Relaxed structures: Pm-3m TbMg(110) on P63/mmc LiO(11-20)

2 cells of TbMg(110) on 1 of LiO(11-20), with [1-10] along [1-100]; the film is strained by +0.2% and −0.2% in the plane and +0.2% along its normal. The learned potential PET-MAD placed the film on the substrate, for up to three pairs of terminations. DFT then relaxed up to 6 Å on each side of the interface, with the rest of the substrate held and the rest of the film rigid, and the same atoms of each slab alone.

The interface (44 Li, 10 Mg, 44 O and 10 Tb atoms), relaxed in r2SCAN+rVV10:
108
Lattice="5.3701 0 0 0 7.5624 0 0 0 40.96" pbc="T T F"
Li 3.24 1.89 6.532
Li 2.137 5.669 6.532
O 1.577 1.129 6.583
O 1.579 2.653 6.577
O 3.803 4.911 6.579
O 3.799 6.433 6.574
Li 5.37 0.001 6.74
Li 0.002 3.781 6.742
Li 2.681 0.004 8.048
O 4.364 1.132 8.018
O 4.367 2.649 8.018
Li 2.687 3.78 8.05
O 1.013 4.912 8.016
O 1.008 6.43 8.017
Li 0.817 1.892 8.121
Li 4.557 5.673 8.119
O 1.757 1.125 9.638
Li 3.542 1.89 9.62
O 1.758 2.655 9.637
O 3.617 4.906 9.637
Li 1.828 5.672 9.619
O 3.615 6.437 9.637
Li 5.367 0.002 9.682
Li 5.37 3.781 9.683
Li 2.685 0 11.166
O 4.475 1.121 11.166
Li 0.895 1.891 11.166
O 4.475 2.66 11.166
Li 2.685 3.781 11.166
O 0.895 4.902 11.166
Li 4.475 5.672 11.166
O 0.895 6.441 11.166
Li 0 0 12.717
O 1.79 1.121 12.717
Li 3.58 1.891 12.717
O 1.79 2.66 12.717
Li 0 3.781 12.717
O 3.58 4.902 12.717
Li 1.79 5.672 12.717
O 3.58 6.441 12.717
Li 2.685 0 14.267
O 4.475 1.121 14.267
Li 0.895 1.891 14.267
O 4.475 2.66 14.267
Li 2.685 3.781 14.267
O 0.895 4.902 14.267
Li 4.475 5.672 14.267
O 0.895 6.441 14.267
Li 0 0 15.817
O 1.79 1.121 15.817
Li 3.58 1.891 15.817
O 1.79 2.66 15.817
Li 0 3.781 15.817
O 3.58 4.902 15.817
Li 1.79 5.672 15.817
O 3.58 6.441 15.817
Li 2.685 0 17.367
O 4.475 1.121 17.367
Li 0.895 1.891 17.367
O 4.475 2.66 17.367
Li 2.685 3.781 17.367
O 0.895 4.902 17.367
Li 4.475 5.672 17.367
O 0.895 6.441 17.367
O 1.767 2.745 18.824
O 3.557 6.53 18.826
Li 3.584 1.908 18.898
Li 1.733 5.689 18.908
Li 0.149 7.512 18.924
O 1.752 1.25 19.048
Li 5.276 3.628 18.993
O 3.566 5.029 19.068
Li 2.774 3.599 20.225
Li 2.44 7.469 20.259
O 4.372 2.657 20.428
O 0.915 6.453 20.4
Li 4.476 6.081 20.466
Li 0.83 2.147 20.826
Li 2.077 5.419 21.426
Li 3.544 1.502 21.507
O 1.47 3.754 21.572
O 3.717 7.324 21.628
Li 4.99 3.922 21.686
Li 0.239 7.379 21.88
O 1.516 1.2 22.642
O 3.647 4.933 22.856
Tb 2.361 3.208 23.434
Tb 2.762 7.104 23.563
Mg 0.115 1.31 24.119
Mg 4.963 5.044 24.259
O 0.57 6.753 24.261
O 0.461 3.319 24.478
Tb 0.383 6.941 26.543
Mg 3.075 1.301 26.575
Tb 0.372 3.204 26.673
Mg 3.13 5.109 26.77
Mg 0.226 1.319 29.428
Tb 2.911 3.21 29.428
Mg 0.226 5.101 29.428
Tb 2.911 6.991 29.428
Mg 2.917 1.32 32.063
Mg 2.917 5.101 32.063
Tb 0.228 3.21 32.152
Tb 0.228 6.992 32.152
Tb 2.912 3.211 34.67
Tb 2.912 6.992 34.67
Mg 0.227 1.321 34.829
Mg 0.227 5.102 34.829

The strained slab of Pm-3m TbMg(110) alone (10 Mg and 10 Tb atoms), relaxed in r2SCAN+rVV10:
20
Lattice="5.3701 0 0 0 7.5624 0 0 0 24" pbc="T T F"
Mg 5.262 1.861 6.466
Mg 5.262 5.642 6.466
Tb 2.577 3.752 6.82
Tb 2.577 7.533 6.82
Tb 5.262 3.752 9.185
Tb 5.262 7.533 9.185
Mg 2.577 1.861 9.393
Mg 2.577 5.642 9.393
Mg 5.261 1.861 11.992
Tb 2.576 3.751 11.992
Mg 5.261 5.642 11.992
Tb 2.576 7.533 11.992
Mg 2.582 1.861 14.627
Mg 2.582 5.642 14.627
Tb 5.263 3.752 14.716
Tb 5.263 7.533 14.716
Tb 2.577 3.753 17.234
Tb 2.577 7.534 17.234
Mg 5.262 1.862 17.393
Mg 5.262 5.644 17.393
